Relaxed surfaces of SrCa4O5 (I4/m)

Miller indices refer to the conventional cell with roughly a = 7.7 Å, c = 4.9 Å. A slab's termination, or an adsorbate's site, needn't be the most stable one. Unless it was free, the lattice is the bulk crystal's, which may come from another functional.

A (001) slab (12 Ca, 15 O and 3 Sr atoms), relaxed in r2SCAN:
30
Lattice="7.6978 0 0 0 7.6978 0 0 0 20.2857" pbc="T T F"
Sr 0 0 7.605
O 3.849 3.849 7.697
O 5.324 0.801 7.784
Ca 3.102 1.539 7.772
O 0.801 2.374 7.784
Ca 6.159 3.102 7.772
Ca 1.539 4.596 7.772
O 6.896 5.324 7.784
Ca 4.596 6.159 7.772
O 2.374 6.896 7.784
O 0 0 10.143
Ca 5.401 0.754 10.143
O 3.051 1.483 10.143
Ca 0.754 2.296 10.143
O 6.215 3.051 10.143
Sr 3.849 3.849 10.143
O 1.483 4.647 10.143
Ca 6.944 5.401 10.143
O 4.647 6.215 10.143
Ca 2.296 6.944 10.143
O 5.324 0.801 12.501
Ca 3.102 1.539 12.513
O 0.801 2.374 12.501
Ca 6.159 3.102 12.513
Ca 1.539 4.596 12.513
O 6.896 5.324 12.501
Ca 4.596 6.159 12.513
O 2.374 6.896 12.501
O 3.849 3.849 12.588
Sr 0 0 12.681

A (001) slab with F added as an adsorbate (12 Ca, 1 F, 15 O and 3 Sr atoms, net moment 1 μB), relaxed in r2SCAN with the first 20 atoms held:
31
Lattice="7.6978 0 0 0 7.6978 0 0 0 20.2857" pbc="T T F"
Sr 0 0 6.355
O 3.849 3.849 6.447
O 5.324 0.801 6.534
Ca 3.102 1.539 6.522
O 0.801 2.374 6.534
Ca 6.159 3.102 6.522
Ca 1.539 4.596 6.522
O 6.896 5.324 6.534
Ca 4.596 6.159 6.522
O 2.374 6.896 6.534
O 0 0 8.893
Ca 5.401 0.754 8.893
O 3.051 1.483 8.893
Ca 0.754 2.296 8.893
O 6.215 3.051 8.893
Sr 3.849 3.849 8.893
O 1.483 4.647 8.893
Ca 6.944 5.401 8.893
O 4.647 6.215 8.893
Ca 2.296 6.944 8.893
O 5.289 0.74 11.183
O 0.966 2.404 11.161
Ca 3.192 1.482 11.288
O 3.844 3.847 11.345
Ca 1.569 4.708 11.298
O 6.916 5.335 11.271
Ca 4.621 6.154 11.252
O 2.377 6.906 11.259
Ca 6.122 3.115 11.415
Sr 7.651 0.034 11.569
F 7.312 2.03 12.977

A (001) slab with F added as an adsorbate (12 Ca, 1 F, 15 O and 3 Sr atoms, net moment 1 μB), relaxed in r2SCAN with the first 20 atoms held:
31
Lattice="7.6978 0 0 0 7.6978 0 0 0 20.2857" pbc="T T F"
Sr 0 0 6.355
O 3.849 3.849 6.447
O 5.324 0.801 6.534
Ca 3.102 1.539 6.522
O 0.801 2.374 6.534
Ca 6.159 3.102 6.522
Ca 1.539 4.596 6.522
O 6.896 5.324 6.534
Ca 4.596 6.159 6.522
O 2.374 6.896 6.534
O 0 0 8.893
Ca 5.401 0.754 8.893
O 3.051 1.483 8.893
Ca 0.754 2.296 8.893
O 6.215 3.051 8.893
Sr 3.849 3.849 8.893
O 1.483 4.647 8.893
Ca 6.944 5.401 8.893
O 4.647 6.215 8.893
Ca 2.296 6.944 8.893
O 5.438 0.949 11.129
O 2.317 6.844 11.182
O 0.809 2.369 11.27
Ca 6.203 3.214 11.295
Ca 1.558 4.593 11.254
O 6.9 5.36 11.257
Ca 3.098 1.526 11.404
O 3.864 3.848 11.364
Ca 4.531 6.148 11.403
Sr 0.067 7.669 11.479
F 4.386 0.203 12.897
